Relaxed structures: V(110) on Ti2N(111) (anti-rutile structure)

The metal film is strained to fit the substrate, and the learned potential PET-MAD placed it. DFT then relaxed the substrate's upper half and the film's two nearest planes, with the rest of the film rigid.

The substrate's slab alone (24 N and 48 Ti atoms), relaxed in r2SCAN+rVV10:
72
Lattice="7.3538 5.5568 0 -9.9754 5.5568 0 0 0 26.657" pbc="T T F"
N 1.325 1.003 5.5
N -2.874 6.56 5.5
N 2.902 6.56 5.5
Ti -2.825 2.21 5.558
Ti -7.024 7.767 5.558
Ti -1.248 7.767 5.558
Ti 0.097 2.614 5.78
Ti -7.46 4.924 5.756
Ti -1.684 4.924 5.756
Ti 4.093 4.924 5.756
Ti -4.102 8.171 5.78
Ti 1.674 8.171 5.78
Ti -4.511 5.348 5.913
Ti 1.265 5.348 5.913
Ti 7.042 5.348 5.913
N -1.577 3.179 6.795
N 4.2 3.179 6.795
N 0.001 8.736 6.795
Ti 1.385 1.049 7.737
Ti -2.814 6.606 7.737
Ti 2.963 6.606 7.737
Ti -1.505 1.461 7.94
Ti -3.228 3.717 7.915
Ti 2.548 3.717 7.915
N -4.481 5.35 7.95
N 1.295 5.35 7.95
N 7.071 5.35 7.95
Ti -5.704 7.018 7.94
Ti 0.072 7.018 7.94
Ti -1.651 9.274 7.915
Ti -6.132 4.132 8.15
Ti -0.356 4.132 8.15
Ti 5.421 4.132 8.15
N -3.155 1.981 9.091
N 2.622 1.981 9.091
N -1.577 7.538 9.091
Ti -4.355 5.349 10.008
Ti 1.421 5.349 10.008
Ti -2.778 10.906 10.008
Ti 0.918 2.488 10.158
N -6.035 4.174 10.23
N -0.259 4.174 10.23
N 5.518 4.174 10.23
Ti -3.281 8.044 10.158
Ti 2.495 8.044 10.158
Ti -7.242 5.869 10.332
Ti -1.465 5.869 10.332
Ti 4.311 5.869 10.332
Ti -1.979 3.015 10.402
Ti 3.797 3.015 10.402
Ti -0.402 8.571 10.402
N 0.916 0.871 11.376
N -3.283 6.428 11.376
N 2.494 6.428 11.376
Ti -0.897 1.288 12.313
Ti -5.964 4.096 12.278
Ti -0.188 4.096 12.278
Ti -5.097 6.845 12.313
Ti 0.68 6.845 12.313
Ti -4.387 9.653 12.278
Ti -2.886 4.781 12.496
Ti 2.89 4.781 12.496
Ti -1.309 10.338 12.496
Ti 2.164 1.947 12.594
N -1.899 3.029 12.611
N 3.877 3.029 12.611
Ti -2.035 7.504 12.594
Ti 3.741 7.504 12.594
N -0.322 8.586 12.611
N -6.832 5.795 12.673
N -1.055 5.795 12.673
N 4.721 5.795 12.673

The strained film alone (60 V atoms), relaxed in r2SCAN+rVV10:
60
Lattice="7.3538 5.5568 0 -9.9754 5.5568 0 0 0 26.657" pbc="T T F"
V 0.195 1.775 15.163
V -2.29 2.516 15.163
V -4.775 3.257 15.163
V 2.647 3.627 15.163
V 0.161 4.368 15.163
V -2.324 5.109 15.163
V 5.098 5.48 15.163
V -4.809 5.85 15.163
V 2.613 6.221 15.163
V -7.295 6.591 15.163
V 0.127 6.962 15.163
V -2.358 7.702 15.163
V -4.843 8.443 15.163
V 0.093 9.555 15.163
V -2.392 10.296 15.163
V -1.031 0.849 17.105
V 1.421 2.701 17.105
V -1.065 3.442 17.105
V -3.55 4.183 17.105
V 3.872 4.553 17.105
V -6.035 4.923 17.105
V 1.386 5.294 17.105
V -8.521 5.664 17.105
V -1.099 6.035 17.105
V -3.584 6.776 17.105
V 3.838 7.146 17.105
V -6.069 7.517 17.105
V 1.352 7.887 17.105
V -1.133 8.628 17.105
V -3.618 9.369 17.105
V 0.194 1.774 19.178
V -2.291 2.515 19.178
V -4.777 3.256 19.178
V 2.645 3.626 19.178
V 0.16 4.367 19.178
V -2.325 5.108 19.178
V 5.097 5.479 19.178
V -4.811 5.849 19.178
V 2.611 6.22 19.178
V -7.296 6.59 19.178
V 0.126 6.96 19.178
V -2.359 7.701 19.178
V -4.845 8.442 19.178
V 0.092 9.554 19.178
V -2.393 10.295 19.178
V -1.032 0.848 21.282
V 1.42 2.7 21.282
V -1.066 3.441 21.282
V -3.551 4.182 21.282
V 3.871 4.553 21.282
V -6.036 4.923 21.282
V 1.386 5.293 21.282
V -8.522 5.664 21.282
V -1.1 6.034 21.282
V -3.585 6.775 21.282
V 3.837 7.146 21.282
V -6.07 7.516 21.282
V 1.352 7.887 21.282
V -1.134 8.628 21.282
V -3.619 9.368 21.282
